Relaxed structures from a DFT study of the perfect screw dislocation in ZnS (F-43m)

They can include metastable forms and reference structures, such as a clean host or a free molecule. Learned potentials proposed many of the starting structures, and made any amorphous part.

A clean dipole's atoms and cell (144 S and 144 Zn atoms), relaxed in r2SCAN:
288
Lattice="20.1315 -18.6379 1.9057 19.5898 18.6379 -1.9058 0 0 7.6228" pbc="T T T"
Zn 24.976 6.636 -0.652
Zn 13.947 9.659 -0.685
Zn 27.185 9.741 -0.748
S 24.98 8.969 -0.603
S 13.948 11.987 -0.635
S 22.778 5.848 -0.537
Zn 18.36 6.573 -0.528
S 18.363 8.906 -0.538
Zn 20.558 9.703 -0.511
S 20.55 12.035 -0.395
Zn 16.138 12.771 -0.437
Zn 22.743 12.832 -0.431
S 16.1 15.094 -0.188
S 22.698 15.162 -0.204
Zn 18.28 15.902 -0.132
S 1.879 -0.385 0.166
Zn 4.059 0.425 0.217
Zn 37.176 0.351 0.248
S 34.99 -0.458 0.336
Zn 11.922 -2.743 0.4
S 8.47 -0.35 0.41
S 4.03 2.749 0.444
S 29.67 -3.431 0.545
Zn 32.725 3.446 0.637
Zn 6.22 3.537 0.619
Zn 30.496 0.354 0.747
S 6.224 5.865 0.667
Zn 29.656 -5.763 0.779
S 30.516 2.681 0.84
S 32.711 5.784 0.784
Zn 8.433 6.612 0.887
Zn 10.633 9.719 0.949
Zn 28.293 6.612 1.02
Zn 9.796 -5.763 1.127
S 10.655 2.682 1.066
S 12.851 5.784 1.122
S 28.29 8.948 1.13
Zn 10.636 0.354 1.159
S 26.085 5.865 1.24
S 15.056 8.885 1.234
S 7.593 -6.559 1.307
Zn 12.865 3.446 1.27
Zn 26.081 3.537 1.288
Zn 15.055 6.553 1.281
Zn 23.867 9.735 1.32
S 9.809 -3.431 1.362
S 17.285 2.682 1.445
S 19.472 5.813 1.384
Zn 21.667 6.61 1.371
S 21.67 8.942 1.387
Zn 17.253 9.671 1.366
Zn 31.783 -2.743 1.506
S 28.33 -0.35 1.496
S 23.891 2.749 1.462
Zn 19.477 3.481 1.492
S 17.247 12.001 1.465
S 23.862 12.068 1.452
Zn 19.437 12.8 1.524
Zn 5.293 -2.666 1.636
S 15.129 -0.458 1.57
S 21.74 -0.385 1.741
Zn 17.315 0.351 1.658
Zn 23.92 0.425 1.689
Zn 21.577 15.935 1.732
S 19.393 15.127 1.752
S 19.664 -3.511 2.06
Zn 15.257 -2.763 2.075
Zn 21.848 -2.704 2.08
S 5.168 -0.359 2.105
S 38.302 -0.418 2.123
Zn 0.765 0.389 2.094
S 26.283 -3.45 2.225
Zn 19.748 -15.157 2.32
S 17.518 -6.637 2.347
Zn 19.708 -5.838 2.288
S 13.085 -3.557 2.311
Zn 28.453 -2.621 2.296
Zn 33.844 0.311 2.291
Zn 7.338 0.449 2.319
S 17.556 -15.956 2.367
S 19.743 -12.825 2.428
Zn 21.938 -12.028 2.441
S 21.941 -9.696 2.425
Zn 17.524 -8.967 2.447
S 24.133 -6.57 2.36
Zn 15.326 -12.085 2.532
Zn 24.138 -8.903 2.492
Zn 26.334 -5.787 2.473
S 31.667 -0.52 2.501
S 33.83 2.652 2.51
S 7.335 2.767 2.536
S 15.327 -9.753 2.578
Zn 13.107 -5.873 2.553
S 28.561 -9.69 2.682
S 30.764 -6.584 2.731
Zn 31.606 6.581 2.718
Zn 29.399 3.482 2.791
S 9.541 5.817 2.822
Zn 10.904 -8.919 2.863
Zn 9.538 3.482 2.927
S 29.401 5.817 2.896
S 11.74 8.917 2.886
S 10.904 -6.584 2.987
Zn 11.746 6.581 3
Zn 13.947 9.659 3.126
Zn 27.185 9.741 3.063
Zn 32.968 -5.872 3.165
Zn 6.474 -5.787 3.245
S 11.806 -0.52 3.216
S 13.97 2.652 3.208
S 27.195 2.767 3.182
S 16.163 5.78 3.203
Zn 24.976 6.636 3.159
S 24.98 8.969 3.209
S 13.948 11.987 3.176
Zn 16.167 3.446 3.329
S 22.778 5.848 3.274
Zn 18.36 6.573 3.283
S 18.363 8.906 3.274
Zn 20.558 9.703 3.3
S 32.946 -3.557 3.406
Zn 8.592 -2.621 3.422
Zn 13.983 0.311 3.426
Zn 27.199 0.449 3.399
S 20.591 2.717 3.411
Zn 22.781 3.517 3.364
S 20.55 12.035 3.416
Zn 16.138 12.771 3.374
Zn 22.743 12.832 3.38
S 6.423 -3.449 3.493
Zn 35.118 -2.763 3.643
S 18.441 -0.418 3.594
S 25.028 -0.359 3.613
Zn 20.625 0.389 3.624
S 16.1 15.094 3.624
S 22.698 15.162 3.608
Zn 18.28 15.902 3.68
Zn 18.55 -2.736 3.944
S 16.371 -3.544 4
S 22.968 -3.476 4.016
S 1.879 -0.385 3.977
Zn 4.059 0.425 4.028
Zn 25.153 -2.666 4.082
S 34.99 -0.458 4.148
Zn 37.176 0.351 4.06
S 20.862 -15.921 4.213
S 20.821 -6.603 4.207
Zn 16.409 -5.867 4.249
Zn 23.014 -5.806 4.244
Zn 11.922 -2.743 4.211
S 8.47 -0.35 4.222
Zn 16.438 -15.192 4.295
Zn 23.052 -15.12 4.259
S 23.049 -12.79 4.349
Zn 18.631 -12.064 4.341
S 18.634 -9.732 4.35
Zn 20.829 -8.935 4.323
S 4.03 2.749 4.256
S 16.434 -12.858 4.421
S 25.251 -9.669 4.415
S 14.218 -6.651 4.447
S 27.454 -6.559 4.41
S 29.67 -3.431 4.356
Zn 32.725 3.446 4.448
Zn 6.22 3.537 4.43
Zn 25.246 -12.002 4.464
Zn 14.218 -8.979 4.497
S 6.224 5.866 4.478
Zn 27.456 -8.897 4.561
Zn 29.656 -5.763 4.591
Zn 30.496 0.354 4.558
S 32.711 5.784 4.596
S 12.01 -9.721 4.738
S 30.516 2.681 4.651
Zn 8.433 6.612 4.698
Zn 28.293 6.612 4.831
Zn 10.633 9.719 4.761
Zn 9.796 -5.763 4.939
S 10.655 2.682 4.878
S 12.851 5.784 4.934
S 28.29 8.948 4.941
Zn 10.636 0.354 4.971
S 15.056 8.885 5.045
S 7.593 -6.559 5.119
Zn 12.865 3.446 5.081
Zn 26.081 3.537 5.099
S 26.085 5.865 5.051
Zn 15.055 6.553 5.092
Zn 23.867 9.735 5.131
S 9.809 -3.431 5.173
S 19.472 5.813 5.196
Zn 21.667 6.61 5.183
S 21.67 8.942 5.199
Zn 17.253 9.671 5.177
Zn 31.783 -2.743 5.318
S 28.33 -0.35 5.307
S 17.285 2.682 5.257
S 23.891 2.749 5.274
Zn 19.477 3.481 5.303
S 17.247 12.001 5.276
S 23.862 12.068 5.264
Zn 19.437 12.8 5.335
Zn 5.293 -2.666 5.447
S 15.129 -0.458 5.382
Zn 17.315 0.351 5.469
Zn 23.92 0.425 5.501
Zn 21.577 15.935 5.543
S 21.74 -0.385 5.552
S 19.393 15.127 5.563
S 19.664 -3.511 5.872
Zn 15.257 -2.763 5.886
Zn 21.848 -2.704 5.892
S 5.168 -0.359 5.917
S 38.302 -0.418 5.935
Zn 0.765 0.389 5.906
S 26.283 -3.45 6.036
Zn 19.748 -15.157 6.132
Zn 19.708 -5.838 6.1
S 13.085 -3.557 6.123
Zn 28.453 -2.621 6.107
Zn 33.844 0.311 6.103
Zn 7.338 0.449 6.13
S 17.556 -15.956 6.178
S 19.743 -12.825 6.239
S 21.941 -9.696 6.236
S 17.518 -6.637 6.159
S 24.133 -6.57 6.171
Zn 15.326 -12.085 6.343
Zn 21.938 -12.028 6.252
Zn 17.524 -8.967 6.258
Zn 24.138 -8.903 6.304
Zn 26.334 -5.787 6.284
S 31.667 -0.52 6.313
S 33.83 2.652 6.322
S 7.335 2.767 6.347
S 15.327 -9.753 6.39
Zn 13.107 -5.873 6.364
S 28.561 -9.69 6.494
S 30.764 -6.584 6.543
Zn 31.606 6.581 6.529
Zn 29.399 3.482 6.602
S 9.541 5.817 6.633
Zn 10.904 -8.919 6.674
Zn 9.538 3.482 6.739
S 29.401 5.817 6.707
S 11.74 8.917 6.697
S 10.904 -6.584 6.798
Zn 11.746 6.581 6.812
Zn 32.968 -5.872 6.976
S 11.806 -0.52 7.028
S 13.97 2.652 7.019
S 27.195 2.767 6.993
S 16.163 5.78 7.014
Zn 6.474 -5.787 7.057
Zn 16.167 3.446 7.141
S 32.946 -3.557 7.218
Zn 8.592 -2.621 7.233
Zn 13.983 0.311 7.238
Zn 27.199 0.449 7.21
S 20.591 2.717 7.222
Zn 22.781 3.517 7.176
S 6.423 -3.449 7.304
S 18.441 -0.418 7.406
S 25.028 -0.359 7.424
Zn 20.625 0.389 7.435
Zn 35.118 -2.763 7.454
S 16.371 -3.544 7.811
S 22.968 -3.476 7.827
Zn 18.55 -2.736 7.755
Zn 25.153 -2.666 7.894
S 20.862 -15.921 8.024
S 20.821 -6.603 8.018
Zn 16.438 -15.192 8.106
Zn 23.052 -15.121 8.071
Zn 20.829 -8.935 8.135
Zn 16.409 -5.867 8.06
Zn 23.014 -5.806 8.055
S 16.434 -12.858 8.232
S 23.049 -12.79 8.161
Zn 18.631 -12.064 8.152
S 18.634 -9.732 8.161
S 25.251 -9.669 8.226
S 27.453 -6.559 8.222
Zn 25.246 -12.002 8.276
Zn 14.218 -8.979 8.309
S 14.218 -6.651 8.259
Zn 27.456 -8.897 8.372
S 12.01 -9.721 8.55

A clean dipole's atoms and cell (144 S and 144 Zn atoms), relaxed in r2SCAN:
288
Lattice="20.2418 -18.6678 1.9047 19.5829 18.6678 -1.9055 0 0 7.6228" pbc="T T T"
Zn 28.596 9.733 -0.916
S 13.119 8.879 -0.777
Zn 13.133 6.544 -0.656
S 26.373 9.007 -0.713
Zn 15.322 9.659 -0.623
Zn 21.942 9.74 -0.566
S 15.32 11.99 -0.632
Zn 24.14 12.868 -0.6
S 17.562 5.794 -0.498
S 24.177 5.885 -0.52
Zn 19.751 6.602 -0.466
S 19.748 8.935 -0.54
S 21.942 12.074 -0.521
Zn 17.511 12.79 -0.519
S 17.495 15.12 -0.388
S 22.013 2.736 -0.26
Zn 17.585 3.461 -0.317
Zn 24.181 3.563 -0.343
Zn 19.678 15.929 -0.35
S 19.605 18.258 -0.093
Zn 15.549 0.327 0.049
S 19.934 -0.41 0.057
S 26.472 -0.351 0.139
Zn 22.097 0.415 0.059
S 13.402 -0.487 0.154
Zn 20.007 -2.739 0.314
S 5.389 2.778 0.297
S 24.453 -3.462 0.407
Zn 34.167 3.407 0.411
Zn 13.416 -2.789 0.512
Zn 26.668 -2.708 0.517
S 31.974 2.597 0.605
Zn 7.547 3.616 0.569
S 7.576 5.922 0.691
S 28.916 -6.6 0.766
Zn 11.228 -5.873 0.865
S 11.225 -3.557 0.9
Zn 29.724 6.596 0.851
S 9.794 8.931 0.912
Zn 31.14 -5.873 1.004
S 31.137 -3.557 0.969
Zn 9.812 6.596 1.019
S 29.707 8.931 0.958
S 9.003 -6.6 1.103
Zn 12.012 9.671 1.105
S 27.489 5.922 1.18
Zn 25.26 9.776 1.211
S 12.061 2.598 1.265
Zn 27.459 3.616 1.301
S 14.241 5.753 1.277
S 16.435 8.888 1.295
S 23.061 8.982 1.333
S 25.262 12.108 1.285
Zn 14.207 12.765 1.265
Zn 33.328 -2.789 1.357
Zn 6.756 -2.708 1.353
S 20.872 5.841 1.449
Zn 16.437 6.553 1.389
Zn 23.059 6.651 1.387
Zn 18.629 9.693 1.362
S 18.628 12.026 1.385
Zn 20.819 12.83 1.395
S 4.541 -3.462 1.462
Zn 14.255 3.407 1.459
S 20.8 15.163 1.538
S 18.716 2.694 1.616
S 25.301 2.778 1.574
Zn 20.893 3.512 1.628
S 33.315 -0.488 1.716
S 6.559 -0.351 1.731
Zn 35.462 0.327 1.821
Zn 2.184 0.415 1.811
Zn 18.825 0.371 1.94
S 16.664 -0.45 1.976
S 23.206 -0.374 1.993
Zn 12.178 0.276 1.971
Zn 25.349 0.474 1.998
Zn 21.222 -15.156 2.148
Zn 8.56 0.603 2.132
S 19.046 -15.974 2.159
S 21.13 -3.505 2.238
Zn 16.708 -2.775 2.25
Zn 4.269 3.563 2.213
S 21.201 -12.827 2.326
Zn 23.32 -2.707 2.285
S 35.316 2.645 2.27
Zn 16.767 -12.115 2.386
Zn 23.388 -12.017 2.389
S 23.39 -9.686 2.442
Zn 18.958 -8.975 2.414
S 18.957 -6.642 2.391
Zn 21.149 -5.838 2.38
S 14.53 -3.581 2.411
S 14.57 -12.915 2.498
S 16.764 -9.779 2.481
S 25.591 -6.559 2.49
Zn 14.536 -5.903 2.511
S 27.806 -3.454 2.473
S 8.693 2.854 2.497
Zn 25.589 -8.892 2.565
Zn 27.808 -5.798 2.639
Zn 30.873 3.442 2.593
Zn 12.341 -8.997 2.671
S 12.335 -6.67 2.745
S 30.165 -0.443 2.652
S 30.83 5.784 2.716
Zn 10.128 -2.725 2.833
Zn 30.04 -2.725 2.848
S 32.247 -6.67 2.935
Zn 28.596 9.733 2.895
Zn 7.896 -5.798 3.042
S 10.253 -0.443 3.029
S 10.918 5.784 2.965
S 13.119 8.879 3.035
Zn 10.961 3.442 3.089
Zn 26.368 6.683 3.103
S 26.373 9.006 3.099
S 7.894 -3.454 3.209
S 28.606 2.854 3.185
Zn 13.133 6.544 3.155
Zn 15.322 9.659 3.188
Zn 21.942 9.74 3.245
S 15.32 11.99 3.18
Zn 24.14 12.868 3.212
S 34.442 -3.581 3.27
S 17.562 5.794 3.313
S 24.177 5.885 3.292
Zn 19.751 6.602 3.346
S 19.748 8.935 3.271
S 21.942 12.074 3.29
Zn 17.511 12.79 3.292
Zn 36.62 -2.775 3.431
Zn 3.407 -2.707 3.397
S 15.404 2.646 3.411
S 17.496 15.12 3.423
Zn 28.473 0.603 3.55
Zn 17.585 3.461 3.494
Zn 24.181 3.563 3.469
Zn 19.678 15.929 3.462
S 22.013 2.736 3.552
S 36.576 -0.45 3.705
S 3.293 -0.374 3.689
Zn 32.09 0.276 3.71
Zn 38.738 0.371 3.741
Zn 5.436 0.474 3.684
S 19.605 18.258 3.719
S 19.934 -0.41 3.869
Zn 15.55 0.327 3.861
Zn 22.097 0.415 3.87
S 22.342 -15.931 4.035
S 13.403 -0.487 3.965
S 26.472 -0.351 3.951
Zn 17.914 -15.207 4.092
Zn 20.007 -2.739 4.126
S 5.388 2.778 4.108
Zn 20.08 -12.066 4.241
S 17.825 -3.547 4.164
S 24.453 -3.462 4.219
Zn 34.167 3.407 4.222
S 17.891 -12.874 4.274
S 24.507 -12.783 4.295
S 20.078 -9.733 4.316
Zn 22.271 -8.928 4.342
S 22.271 -6.594 4.297
Zn 17.84 -5.878 4.295
Zn 13.416 -2.789 4.324
Zn 26.668 -2.708 4.328
Zn 13.462 -12.124 4.432
Zn 15.651 -9.009 4.399
S 15.649 -6.678 4.408
Zn 24.469 -5.8 4.375
S 31.974 2.598 4.417
Zn 7.546 3.616 4.381
Zn 26.697 -11.985 4.483
S 26.703 -9.661 4.488
S 7.576 5.922 4.502
S 13.449 -9.789 4.553
S 28.916 -6.6 4.577
Zn 28.925 -8.935 4.692
Zn 11.228 -5.873 4.677
S 11.225 -3.557 4.712
Zn 29.724 6.596 4.663
S 9.794 8.931 4.724
Zn 31.14 -5.873 4.815
S 31.137 -3.556 4.781
Zn 9.812 6.596 4.831
S 29.707 8.931 4.77
S 9.003 -6.6 4.915
Zn 12.012 9.671 4.916
S 27.489 5.922 4.991
Zn 25.26 9.776 5.022
S 12.061 2.597 5.076
Zn 27.459 3.616 5.113
S 14.241 5.753 5.089
S 16.435 8.888 5.107
S 23.061 8.982 5.145
S 25.262 12.108 5.097
Zn 14.207 12.765 5.076
Zn 33.328 -2.789 5.169
Zn 6.756 -2.708 5.164
Zn 16.437 6.553 5.201
Zn 23.059 6.651 5.198
Zn 18.629 9.693 5.173
S 18.628 12.026 5.196
Zn 20.819 12.83 5.207
S 4.541 -3.462 5.274
Zn 14.255 3.407 5.271
S 20.872 5.841 5.26
S 20.8 15.163 5.349
S 18.716 2.694 5.428
S 25.301 2.778 5.385
Zn 20.893 3.512 5.439
S 33.314 -0.487 5.527
S 6.56 -0.351 5.542
Zn 35.462 0.327 5.632
Zn 2.184 0.415 5.623
S 16.664 -0.45 5.788
S 23.206 -0.374 5.804
Zn 12.178 0.275 5.782
Zn 18.825 0.371 5.751
Zn 25.35 0.474 5.81
Zn 8.562 0.603 5.943
S 19.046 -15.974 5.971
Zn 21.222 -15.156 5.959
S 21.13 -3.505 6.049
Zn 4.269 3.563 6.025
S 21.201 -12.827 6.138
Zn 16.708 -2.775 6.061
Zn 23.32 -2.707 6.096
S 35.316 2.645 6.082
Zn 16.767 -12.115 6.198
Zn 23.388 -12.016 6.2
Zn 18.958 -8.975 6.225
S 18.957 -6.642 6.202
Zn 21.149 -5.838 6.192
S 14.53 -3.581 6.223
S 14.57 -12.915 6.31
S 16.764 -9.779 6.292
S 23.39 -9.686 6.254
S 25.591 -6.559 6.302
Zn 14.536 -5.903 6.323
S 27.806 -3.454 6.284
S 8.694 2.854 6.308
Zn 25.589 -8.892 6.376
Zn 27.808 -5.798 6.45
Zn 30.873 3.442 6.404
Zn 12.341 -8.997 6.482
S 30.166 -0.443 6.465
S 30.83 5.784 6.528
S 12.335 -6.67 6.557
Zn 10.128 -2.725 6.644
S 32.247 -6.67 6.747
Zn 30.04 -2.725 6.66
S 10.254 -0.443 6.838
S 10.918 5.784 6.777
Zn 7.896 -5.798 6.854
Zn 10.961 3.442 6.9
Zn 26.368 6.683 6.915
S 7.894 -3.454 7.02
S 28.606 2.854 6.997
S 34.442 -3.581 7.081
Zn 36.62 -2.775 7.242
Zn 3.407 -2.707 7.208
S 15.403 2.646 7.222
Zn 28.474 0.603 7.362
S 36.576 -0.45 7.516
S 3.294 -0.374 7.5
Zn 32.091 0.275 7.522
Zn 5.437 0.474 7.495
Zn 38.737 0.371 7.553
S 22.342 -15.931 7.846
Zn 17.914 -15.207 7.904
S 17.825 -3.548 7.976
S 17.891 -12.874 8.085
S 24.507 -12.783 8.107
Zn 20.08 -12.066 8.052
S 20.078 -9.733 8.127
S 22.271 -6.594 8.108
Zn 17.84 -5.878 8.107
Zn 13.463 -12.124 8.244
Zn 15.651 -9.009 8.211
Zn 22.271 -8.928 8.153
S 15.649 -6.678 8.219
Zn 24.469 -5.8 8.187
Zn 26.697 -11.985 8.295
S 26.703 -9.661 8.3
S 13.449 -9.789 8.364
Zn 28.925 -8.935 8.503

A clean dipole's atoms and cell (144 S and 144 Zn atoms), relaxed in r2SCAN:
288
Lattice="20.1442 -18.6358 1.9058 19.5779 18.6358 -1.9054 0 0 7.6228" pbc="T T T"
Zn 28.531 9.714 -0.904
S 13.089 8.886 -0.802
Zn 13.105 6.549 -0.655
S 26.323 8.968 -0.685
S 15.292 11.987 -0.69
Zn 26.321 6.64 -0.637
Zn 15.293 9.655 -0.644
Zn 21.905 9.712 -0.553
Zn 17.489 12.772 -0.559
Zn 24.104 12.836 -0.604
S 17.525 5.784 -0.479
S 24.131 5.852 -0.462
S 19.71 8.915 -0.54
S 21.906 12.044 -0.537
S 17.481 15.102 -0.459
Zn 19.718 6.583 -0.432
Zn 19.671 15.901 -0.4
Zn 17.557 3.454 -0.266
S 21.982 2.718 -0.184
Zn 24.162 3.528 -0.235
S 19.625 18.228 -0.172
S 19.908 -0.408 0.136
Zn 15.501 0.34 0.151
Zn 22.092 0.4 0.156
S 5.41 2.744 0.181
S 26.528 -0.346 0.301
S 17.764 -3.534 0.424
S 24.379 -3.466 0.436
Zn 19.954 -2.734 0.364
S 13.33 -0.454 0.387
Zn 28.697 0.482 0.371
Zn 34.086 3.413 0.368
Zn 7.58 3.552 0.395
Zn 26.581 -2.684 0.549
Zn 13.353 -2.769 0.629
S 31.909 2.583 0.578
S 7.574 5.87 0.612
S 28.81 -6.586 0.758
S 31.011 -3.48 0.807
Zn 11.152 -5.815 0.939
Zn 31.013 -5.815 0.931
Zn 29.639 6.584 0.866
S 9.779 8.919 0.898
Zn 9.778 6.584 1.004
S 29.64 8.919 0.972
S 8.949 -6.586 1.111
S 11.15 -3.48 1.063
Zn 11.984 9.683 1.076
Zn 33.214 -2.769 1.241
Zn 25.214 9.738 1.235
Zn 14.183 12.761 1.202
Zn 6.72 -2.684 1.321
S 12.048 2.583 1.292
S 14.21 5.755 1.284
S 27.436 5.87 1.258
S 16.401 8.882 1.279
S 18.599 12.008 1.349
S 25.216 12.07 1.285
S 4.518 -3.466 1.434
Zn 16.407 6.548 1.405
Zn 23.021 6.62 1.44
S 23.017 8.95 1.35
Zn 18.598 9.675 1.359
Zn 20.794 12.805 1.376
S 33.191 -0.454 1.482
Zn 8.836 0.482 1.498
Zn 14.225 3.413 1.502
Zn 27.441 3.552 1.475
S 20.831 5.819 1.486
S 20.784 15.136 1.492
S 6.667 -0.346 1.569
Zn 35.362 0.34 1.719
Zn 2.231 0.4 1.714
S 18.683 2.685 1.67
S 25.271 2.744 1.688
Zn 20.868 3.492 1.699
Zn 18.795 0.367 2.02
S 18.966 -15.951 2.105
Zn 21.151 -15.144 2.076
S 16.616 -0.441 2.075
S 23.213 -0.373 2.092
Zn 4.301 3.528 2.104
Zn 25.397 0.437 2.158
S 35.233 2.645 2.224
S 21.114 -12.817 2.289
Zn 23.304 -12.016 2.336
S 21.067 -3.5 2.283
Zn 16.655 -2.764 2.325
Zn 23.26 -2.702 2.32
Zn 12.166 0.36 2.287
S 8.711 2.753 2.298
Zn 16.69 -12.088 2.371
S 23.3 -9.686 2.425
Zn 18.881 -8.96 2.417
S 18.882 -6.628 2.426
Zn 21.077 -5.831 2.4
S 29.915 -0.327 2.432
S 14.493 -12.881 2.492
S 16.684 -9.754 2.497
Zn 25.497 -8.898 2.541
S 25.499 -6.565 2.491
S 14.465 -3.548 2.523
S 27.7 -3.455 2.486
Zn 14.466 -5.875 2.573
Zn 27.705 -5.793 2.637
Zn 30.739 3.457 2.635
Zn 12.267 -8.953 2.699
Zn 29.903 -2.66 2.667
S 30.756 5.784 2.727
S 12.259 -6.617 2.814
S 32.12 -6.617 2.867
Zn 28.531 9.714 2.907
Zn 7.843 -5.793 3.045
Zn 10.042 -2.66 3.015
Zn 10.878 3.457 3.046
S 10.895 5.784 2.954
S 13.089 8.886 3.009
S 26.323 8.968 3.127
S 15.292 11.987 3.121
S 7.839 -3.455 3.195
S 34.326 -3.548 3.158
S 10.053 -0.327 3.249
Zn 13.105 6.549 3.157
Zn 26.321 6.64 3.175
Zn 15.293 9.655 3.168
Zn 24.104 12.836 3.207
S 17.525 5.784 3.332
S 24.131 5.852 3.349
S 19.71 8.915 3.271
Zn 21.905 9.712 3.258
S 21.906 12.044 3.275
Zn 17.489 12.772 3.253
Zn 36.516 -2.764 3.356
Zn 3.399 -2.703 3.361
Zn 32.027 0.36 3.394
S 28.573 2.753 3.383
Zn 19.718 6.583 3.379
S 17.481 15.102 3.352
Zn 19.671 15.901 3.411
Zn 5.536 0.437 3.523
S 15.372 2.645 3.457
Zn 17.557 3.454 3.545
S 3.352 -0.373 3.589
S 36.477 -0.44 3.606
S 21.983 2.718 3.628
Zn 24.162 3.528 3.577
S 19.625 18.228 3.639
Zn 38.656 0.367 3.661
S 19.908 -0.408 3.948
S 22.266 -15.918 3.959
Zn 17.84 -15.182 4.042
Zn 15.501 0.34 3.962
Zn 22.092 0.4 3.968
S 5.41 2.744 3.993
S 26.528 -0.346 4.113
S 24.414 -12.784 4.238
Zn 20.001 -12.053 4.208
S 17.764 -3.534 4.235
S 24.379 -3.466 4.247
Zn 19.954 -2.735 4.176
S 13.329 -0.454 4.199
Zn 28.697 0.482 4.182
Zn 34.086 3.413 4.179
Zn 7.58 3.552 4.206
S 17.808 -12.852 4.255
S 19.993 -9.721 4.315
Zn 22.188 -8.924 4.329
S 22.189 -6.592 4.312
Zn 17.772 -5.864 4.334
Zn 13.388 -12.087 4.43
Zn 26.604 -11.996 4.412
Zn 15.576 -8.98 4.419
Zn 24.387 -5.8 4.38
Zn 13.353 -2.769 4.441
Zn 26.581 -2.684 4.36
S 31.909 2.583 4.389
S 7.574 5.87 4.424
S 26.606 -9.668 4.46
S 15.575 -6.649 4.466
S 13.372 -9.75 4.577
S 28.81 -6.586 4.57
S 31.011 -3.48 4.619
Zn 28.815 -8.921 4.68
Zn 31.013 -5.815 4.742
Zn 29.639 6.584 4.678
S 9.779 8.919 4.709
Zn 11.152 -5.815 4.75
Zn 9.778 6.584 4.815
S 29.64 8.919 4.783
S 8.949 -6.586 4.923
S 11.15 -3.48 4.874
Zn 11.984 9.683 4.888
Zn 25.214 9.738 5.046
Zn 14.183 12.761 5.013
Zn 33.214 -2.769 5.052
Zn 6.72 -2.684 5.133
S 12.048 2.583 5.104
S 14.21 5.755 5.095
S 27.436 5.87 5.069
S 16.401 8.882 5.09
S 25.216 12.07 5.096
S 4.518 -3.466 5.245
Zn 16.407 6.548 5.216
S 23.017 8.95 5.161
Zn 18.598 9.675 5.17
S 18.599 12.008 5.161
Zn 20.794 12.805 5.187
S 33.191 -0.454 5.294
Zn 8.836 0.482 5.31
Zn 14.225 3.413 5.314
Zn 27.441 3.552 5.286
S 20.831 5.819 5.298
Zn 23.021 6.62 5.251
S 20.784 15.136 5.304
S 6.667 -0.346 5.38
Zn 35.362 0.34 5.53
Zn 2.231 0.4 5.525
S 18.683 2.685 5.482
S 25.271 2.744 5.5
Zn 20.868 3.492 5.511
Zn 18.795 0.367 5.831
S 18.966 -15.951 5.917
Zn 21.151 -15.144 5.887
S 16.616 -0.441 5.887
S 23.213 -0.373 5.903
Zn 4.301 3.528 5.916
Zn 25.397 0.437 5.97
S 35.233 2.645 6.035
S 21.114 -12.817 6.101
Zn 23.304 -12.016 6.147
S 21.067 -3.5 6.095
Zn 16.655 -2.764 6.137
Zn 23.26 -2.702 6.131
Zn 12.166 0.36 6.098
S 8.711 2.753 6.109
Zn 16.69 -12.088 6.182
S 23.3 -9.686 6.237
Zn 18.881 -8.96 6.228
S 18.882 -6.628 6.238
Zn 21.077 -5.831 6.211
S 29.915 -0.327 6.243
S 14.493 -12.881 6.303
S 16.684 -9.754 6.308
S 25.499 -6.565 6.302
S 14.465 -3.548 6.335
S 27.7 -3.455 6.298
Zn 25.497 -8.898 6.352
Zn 14.466 -5.875 6.385
Zn 27.705 -5.793 6.448
Zn 30.739 3.457 6.446
Zn 12.267 -8.953 6.511
Zn 29.903 -2.66 6.478
S 30.756 5.784 6.539
S 12.259 -6.617 6.626
S 32.12 -6.617 6.678
Zn 10.042 -2.66 6.826
S 10.895 5.784 6.766
Zn 7.843 -5.793 6.856
Zn 10.877 3.457 6.857
S 7.839 -3.455 7.006
S 34.326 -3.548 6.969
S 10.053 -0.327 7.061
Zn 36.516 -2.764 7.167
Zn 3.399 -2.703 7.173
Zn 32.027 0.36 7.205
S 28.573 2.753 7.195
Zn 5.536 0.437 7.334
S 15.372 2.645 7.269
S 3.352 -0.373 7.401
S 36.477 -0.44 7.417
Zn 38.656 0.367 7.473
S 22.266 -15.918 7.771
Zn 17.84 -15.182 7.853
S 24.414 -12.784 8.049
Zn 20.001 -12.053 8.019
S 17.808 -12.852 8.066
S 19.993 -9.721 8.127
Zn 22.188 -8.924 8.14
S 22.189 -6.592 8.124
Zn 17.772 -5.864 8.146
Zn 13.388 -12.087 8.241
Zn 26.604 -11.996 8.224
Zn 15.576 -8.98 8.23
Zn 24.387 -5.8 8.191
S 26.606 -9.668 8.272
S 15.575 -6.649 8.277
S 13.372 -9.75 8.389
Zn 28.815 -8.921 8.491
